Relaxed surfaces of Zn7MgTe8 (F-43m)

Miller indices refer to the conventional cell with roughly a = 12.3 Å. A slab's termination, or an adsorbate's site, needn't be the most stable one. Unless it was free, the lattice is the bulk crystal's, which may come from another functional.

A (110) slab (3 Mg, 24 Te and 21 Zn atoms), relaxed in r2SCAN+rVV10 with the first 16 atoms held:
48
Lattice="8.6661 0 0 0 12.2558 0 0 0 25.2132" pbc="T T F"
Te 4.333 1.575 11.493
Te 0 1.532 11.554
Zn 2.164 3.064 11.556
Zn 6.502 3.064 11.556
Te 0 7.703 11.614
Te 4.333 7.66 11.553
Zn 2.169 9.192 11.551
Zn 6.497 9.192 11.551
Zn 0 0.003 13.72
Mg 4.333 0 13.72
Te 2.166 4.596 13.72
Te 6.5 4.596 13.72
Zn 0 6.124 13.72
Zn 4.333 6.128 13.72
Te 2.106 10.681 13.72
Te 6.56 10.681 13.72
Te 0 7.741 6.892
Te 4.333 1.36 7.022
Te 0 1.398 7.088
Te 4.333 7.571 7.106
Zn 2.191 2.584 7.781
Zn 6.475 2.584 7.781
Zn 2.171 8.829 7.757
Zn 6.495 8.829 7.757
Mg 0 6.243 9.222
Zn 0 0.054 9.339
Zn 4.333 0.063 9.302
Zn 4.333 6.177 9.333
Te 2.214 4.592 9.403
Te 6.453 4.592 9.403
Te 2.171 10.78 9.448
Te 6.496 10.78 9.448
Te 0 1.593 15.836
Te 0 7.715 15.828
Te 4.333 1.627 15.928
Te 4.333 7.679 15.86
Zn 2.164 9.231 15.941
Zn 6.503 9.231 15.941
Zn 2.162 3.15 15.981
Zn 6.504 3.15 15.981
Zn 4.333 5.68 17.507
Zn 0 11.833 17.451
Zn 4.333 11.837 17.492
Mg 0 5.715 17.649
Te 2.162 10.613 18.174
Te 6.504 10.613 18.174
Te 2.257 4.391 18.288
Te 6.409 4.391 18.288

A (100) slab (2 Mg, 16 Te and 14 Zn atoms), relaxed in r2SCAN+rVV10:
32
Lattice="8.6661 0 0 0 8.6661 0 0 0 26.5758" pbc="T T F"
Zn 6.479 2.235 8.54
Te 0.245 2.274 8.475
Zn 2.187 6.431 8.54
Te 8.421 6.392 8.475
Te 4.053 2.161 8.717
Te 4.613 6.505 8.717
Mg 0 0 10.096
Zn 0 4.333 10.177
Zn 4.333 0 10.289
Zn 4.333 4.333 10.272
Te 6.486 0.031 11.804
Te 6.526 4.304 11.759
Te 2.141 4.362 11.759
Te 2.18 8.635 11.804
Zn 2.154 2.176 13.248
Zn 6.512 6.49 13.248
Zn 6.509 2.179 13.328
Zn 2.157 6.487 13.328
Te 0.029 2.193 14.816
Te 4.302 2.153 14.771
Te 4.364 6.513 14.771
Te 8.637 6.474 14.816
Zn 0 0 16.304
Zn 4.333 0 16.287
Zn 0 4.333 16.399
Mg 4.333 4.333 16.48
Te 6.494 0.28 17.858
Te 2.172 8.386 17.858
Zn 2.098 2.146 18.036
Zn 6.569 6.52 18.036
Te 6.607 4.088 18.101
Te 2.059 4.578 18.101

A (331) slab (4 Mg, 32 Te and 28 Zn atoms), relaxed in r2SCAN+rVV10 with the first 27 atoms held:
64
Lattice="8.6661 0 0 4.3331 18.8874 0 0 0 24.5621" pbc="T T F"
Te 2.227 6.42 10.334
Te 6.439 6.42 10.334
Te 4.333 15.933 10.255
Te 8.666 15.906 10.324
Zn 4.333 1.985 11.379
Zn 8.666 1.988 11.378
Zn 6.497 11.431 11.376
Zn 10.835 11.431 11.376
Te 2.167 0.497 11.73
Te 6.499 0.497 11.73
Te 4.333 9.941 11.729
Te 8.666 9.996 11.779
Zn 2.164 5.468 12.786
Zn 6.502 5.468 12.786
Mg 4.333 14.911 12.784
Zn 8.666 14.914 12.783
Te 4.333 4.004 13.067
Te 8.666 3.977 13.136
Te 6.56 13.378 13.145
Te 10.772 13.378 13.145
Zn 4.333 8.947 14.19
Zn 8.666 8.943 14.191
Zn 6.502 18.39 14.188
Zn 10.83 18.39 14.188
Te 2.166 7.455 14.541
Te 6.5 7.455 14.541
Te 8.666 16.899 14.541
Te 8.666 8.759 7.147
Te 6.41 17.961 7.286
Te 10.923 17.962 7.287
Te 4.333 8.67 7.354
Mg 4.334 0.429 7.711
Zn 8.667 0.466 7.711
Zn 6.495 10 7.684
Zn 10.838 10 7.683
Te 8.667 2.863 8.749
Te 4.334 2.928 8.765
Te 6.499 12.356 8.768
Te 10.835 12.356 8.768
Zn 4.334 13.701 9.109
Zn 8.667 13.688 9.139
Zn 2.155 4.212 9.157
Zn 6.513 4.212 9.156
Zn 4.333 8.008 9.936
Mg 8.666 8.005 9.857
Zn 6.506 17.45 9.905
Zn 10.826 17.45 9.905
Te 4.333 16.955 14.532
Zn 8.666 2.745 15.677
Mg 4.333 2.853 15.738
Zn 6.528 12.17 15.677
Zn 10.805 12.17 15.677
Te 2.116 1.297 16.025
Te 6.55 1.297 16.025
Te 4.333 10.786 15.982
Te 8.666 10.726 16.06
Zn 4.333 15.218 16.484
Zn 8.666 15.18 16.506
Zn 2.16 5.812 16.567
Zn 6.506 5.812 16.567
Te 8.666 4.752 17.426
Te 6.49 14.195 17.405
Te 10.841 14.195 17.405
Te 4.333 4.954 17.594

A (210) slab (4 Mg, 32 Te and 28 Zn atoms), relaxed in r2SCAN+rVV10 with the first 24 atoms held:
64
Lattice="12.2558 0 0 -6.1279 13.7023 0 0 0 25.3395" pbc="T T F"
Te 4.553 10.258 11.213
Te 1.575 3.368 11.29
Te 7.66 3.425 11.271
Te -1.532 10.277 11.27
Zn -0.003 1.37 11.956
Zn 6.131 1.37 11.956
Zn -3.064 8.223 11.953
Zn 3.064 8.22 11.959
Te 4.596 6.166 12.642
Te 1.532 13.018 12.641
Te -4.553 13.075 12.622
Te -1.575 6.185 12.699
Zn 3.064 4.114 13.328
Zn 9.192 4.108 13.325
Zn 0 10.962 13.326
Mg 6.128 10.962 13.326
Te 4.553 2.036 13.954
Te 10.723 2.055 14.011
Te 7.703 8.849 14.03
Te 1.532 8.906 14.012
Zn 9.192 0.002 14.693
Zn 0.003 6.851 14.696
Zn 6.124 6.851 14.696
Zn -3.064 13.701 14.699
Te -1.435 9.111 7.033
Te 1.585 2.272 7.09
Te -1.572 4.811 8.128
Te 1.662 11.708 8.228
Zn 0.777 9.341 8.267
Zn 0.559 0.422 8.381
Te 4.965 4.457 8.37
Zn -2.531 7.205 8.364
Te -4.386 11.775 8.457
Mg -1.169 11.532 8.637
Zn 3.1 5.894 8.926
Zn 3.111 2.521 9.103
Zn 9.584 3.016 9.58
Zn 6.63 9.935 9.703
Te 4.761 0.576 9.817
Te 10.679 0.666 9.915
Te 1.506 7.5 9.938
Te 7.635 7.548 9.905
Mg -0.182 5.303 10.448
Zn 2.863 12.263 10.475
Zn 6.057 5.422 10.558
Zn -3.009 12.431 10.683
Te 7.481 4.61 15.271
Te 1.613 4.888 15.424
Te 4.369 11.456 15.381
Te -1.449 11.724 15.441
Zn 0.502 2.578 15.556
Zn -2.526 9.398 15.58
Zn 9.201 6.059 16.289
Zn 6.095 12.939 16.313
Mg 5.922 2.391 16.428
Zn 2.852 9.16 16.362
Te 4.823 7.525 16.848
Te 7.964 0.6 16.914
Te 1.768 0.808 16.937
Te -1.267 7.625 16.962
Zn 3.76 5.204 17.103
Zn 0.757 11.99 17.062
Te 1.394 9.912 18.278
Te 4.347 3.202 18.426
